Relaxed point defects in Li4Ta3NbO12 (R3)

Each is one defect in a periodic cell, named by the atoms that it adds and removes. Nearby atoms may have rearranged, and its site needn't be the most stable one. Unless it was free, the lattice is the bulk crystal's, which may come from another functional.

One Li vacancy (Li43Nb11O132Ta33, charge -1), relaxed in r2SCAN:
219
Lattice="10.2727 -8.8964 0 -10.2727 -2.9655 9.2128 -2.5682 -10.3792 -9.2128" pbc="T T T"
O 3.229 -14.787 -8.607
O 0.991 -13.195 -8.602
Ta 2.569 -16.311 -7.667
Ta 0.003 -11.861 -7.664
Li 5.137 -17.792 -7.014
Li 2.568 -13.342 -7.006
O 4.223 -19.475 -6.307
O 1.919 -17.745 -6.311
O 4.132 -16.157 -6.309
O 1.652 -15.03 -6.309
O 6.784 -15.031 -6.308
O -0.65 -13.295 -6.305
O 4.481 -13.299 -6.307
O -3.568 -11.705 -6.309
O 1.564 -11.706 -6.303
O -0.916 -10.577 -6.306
O -3.219 -8.846 -6.31
Ta 2.57 -19.275 -5.369
Ta 0.001 -14.827 -5.369
Ta 5.131 -14.825 -5.366
Ta -2.568 -10.376 -5.371
Ta 2.568 -10.374 -5.365
Li 2.567 -16.31 -4.695
Li -5.136 -11.862 -4.695
Li 0 -11.863 -4.693
Li 5.145 -11.862 -4.693
Li -2.57 -7.413 -4.693
O 1.014 -19.122 -4.006
O 3.483 -17.992 -4.014
O 0.657 -16.255 -4.011
O 5.784 -16.263 -4.016
O -1.568 -14.678 -4.014
O 3.566 -14.676 -4.009
O 6.042 -13.557 -4.006
O -4.22 -13.542 -4.011
O 0.913 -13.547 -4.01
O -7.05 -11.81 -4.012
O -1.918 -11.812 -4.015
O 3.219 -11.818 -4.015
O -4.134 -10.224 -4.012
O 0.997 -10.226 -4.011
O -1.653 -9.097 -4.012
O 3.471 -9.113 -4.001
O 0.656 -7.363 -4.015
O -1.566 -5.786 -4.009
Ta -0.005 -17.792 -3.081
Ta -7.701 -13.34 -3.07
Ta -2.568 -13.344 -3.076
Ta 2.564 -13.341 -3.069
Ta 7.703 -13.342 -3.076
Ta -5.14 -8.894 -3.073
Ta 0.001 -8.891 -3.075
Ta 5.141 -8.886 -3.079
Li -5.137 -14.826 -2.393
Li 0.001 -14.831 -2.396
Li 5.137 -14.828 -2.39
Li -7.706 -10.377 -2.395
Li -2.568 -10.379 -2.395
Li 2.569 -10.381 -2.39
Li 7.711 -10.389 -2.413
Li -0.001 -5.928 -2.394
O -0.66 -19.216 -1.719
O 1.569 -17.651 -1.709
O -3.574 -17.645 -1.7
O -6.037 -16.501 -1.71
O -0.901 -16.508 -1.715
O 4.232 -16.507 -1.716
O -8.365 -14.766 -1.714
O -3.227 -14.768 -1.717
O 1.904 -14.77 -1.716
O -6.141 -13.2 -1.718
O -1.003 -13.208 -1.724
O 4.128 -13.206 -1.713
O -8.607 -12.055 -1.714
O -3.471 -12.061 -1.723
O 1.662 -12.062 -1.718
O 6.797 -12.064 -1.713
O -5.803 -10.319 -1.724
O -0.66 -10.32 -1.726
O 4.473 -10.326 -1.71
O -3.575 -8.758 -1.724
O 1.563 -8.754 -1.716
O 6.7 -8.759 -1.719
O -0.9 -7.61 -1.721
O 4.231 -7.617 -1.698
O -3.231 -5.88 -1.714
O 1.907 -5.871 -1.716
O -1.006 -4.307 -1.715
Nb -7.696 -16.305 -0.774
Nb -2.566 -16.307 -0.771
Nb 2.563 -16.309 -0.771
Nb -10.275 -11.862 -0.776
Nb -5.13 -11.851 -0.771
Nb -0.014 -11.857 -0.772
Nb 5.129 -11.861 -0.767
Nb -2.57 -7.42 -0.774
Nb 2.565 -7.411 -0.77
Nb 0.002 -2.969 -0.771
Li -5.135 -17.792 -0.053
Li 0.003 -17.794 -0.052
Li -2.57 -13.341 -0.05
Li -0.007 -8.9 -0.05
Li 5.13 -8.899 -0.053
Li -2.578 -4.454 -0.052
Li 2.567 -4.445 -0.053
Li -7.7 -13.347 -0.048
Li 2.566 -13.339 -0.048
Li -5.134 -8.898 -0.049
O -1.577 -20.608 0.61
O -4.218 -19.467 0.603
O -1.904 -17.749 0.609
O -4.14 -16.163 0.615
O 0.989 -16.159 0.61
O -6.784 -15.023 0.614
O -1.653 -15.015 0.608
O 3.477 -15.016 0.612
O -9.612 -13.302 0.608
O -4.484 -13.31 0.591
O 0.659 -13.302 0.604
O -6.715 -11.711 0.607
O -1.576 -11.707 0.583
O 3.557 -11.706 0.614
O -9.355 -10.569 0.611
O -4.217 -10.574 0.584
O 0.924 -10.571 0.595
O 6.052 -10.567 0.611
O -7.043 -8.851 0.607
O -1.916 -8.857 0.584
O 8.361 -8.853 0.602
O 3.225 -8.847 0.615
O -4.15 -7.256 0.596
O 0.989 -7.267 0.608
O 6.127 -7.263 0.601
O -1.652 -6.122 0.608
O 3.482 -6.117 0.611
O -4.485 -4.407 0.614
O 0.66 -4.408 0.612
O -1.581 -2.82 0.613
O 0.916 -1.675 0.618
Ta -2.569 -19.272 1.547
Ta -7.702 -10.373 1.55
Ta -2.569 -1.482 1.547
Ta -5.123 -14.825 1.558
Ta -0.003 -14.822 1.552
Ta -2.569 -10.377 1.573
Ta 2.559 -10.367 1.559
Ta -5.146 -5.939 1.557
Ta -0.003 -5.935 1.552
Li -2.571 -16.3 2.222
Li -10.271 -11.858 2.206
Li -5.15 -11.861 2.187
Li 0.006 -11.875 2.189
Li 5.135 -11.866 2.208
Li -7.698 -7.414 2.222
Li -2.562 -7.404 2.187
Li 2.561 -7.422 2.221
Li 0.001 -2.969 2.209
O -3.251 -11.847 2.821
O -0.959 -10.238 2.824
O -3.496 -9.057 2.825
O -0.65 -16.261 2.903
O -3.579 -14.67 2.913
O 1.564 -14.669 2.908
O -6.059 -13.544 2.901
O -0.923 -13.545 2.896
O -8.354 -11.811 2.905
O 1.917 -11.815 2.903
O -11.276 -10.221 2.906
O -6.135 -10.22 2.896
O 4.14 -10.225 2.907
O -8.624 -9.097 2.905
O 1.652 -9.105 2.915
O -5.782 -7.361 2.91
O -0.651 -7.371 2.895
O -3.565 -5.772 2.901
O 1.568 -5.776 2.905
O -0.915 -4.653 2.908
O -6.054 -4.649 2.912
O -3.217 -2.913 2.908
Ta -2.579 -13.29 3.835
Ta -10.275 -8.892 3.848
Ta -5.086 -8.914 3.834
Ta -0.045 -8.932 3.834
Ta -2.569 -4.45 3.847
Ta 2.566 -13.34 3.852
Li -0.016 -14.817 4.524
Li -7.69 -10.374 4.519
Li 2.56 -10.37 4.52
Li -5.141 -5.94 4.518
Li -0.004 -5.948 4.52
O -1.938 -14.805 5.181
O -4.139 -13.183 5.19
O 1.016 -13.191 5.212
O -1.628 -12.162 5.218
O -4.586 -10.306 5.215
O 0.643 -10.337 5.189
O -6.719 -8.716 5.182
O -1.496 -8.67 5.218
O -9.367 -7.61 5.206
O -4.213 -7.615 5.19
O 0.945 -7.616 5.182
O -7.054 -5.871 5.208
O -1.925 -5.865 5.209
O -4.139 -4.292 5.199
O -6.786 -3.158 5.202
Ta -0.015 -11.862 6.135
Ta -7.7 -7.413 6.133
Ta -2.563 -7.423 6.132
Li -5.15 -8.903 6.804
Li 0.001 -8.883 6.798
Li -7.707 -4.447 6.821
O -0.656 -13.286 7.515
O -0.898 -10.575 7.497
O -3.231 -8.834 7.494
O -6.139 -7.268 7.497
O -8.609 -6.125 7.507
O -8.703 -2.824 7.504
Nb -2.568 -10.379 8.423
Li 0.001 -11.865 9.161
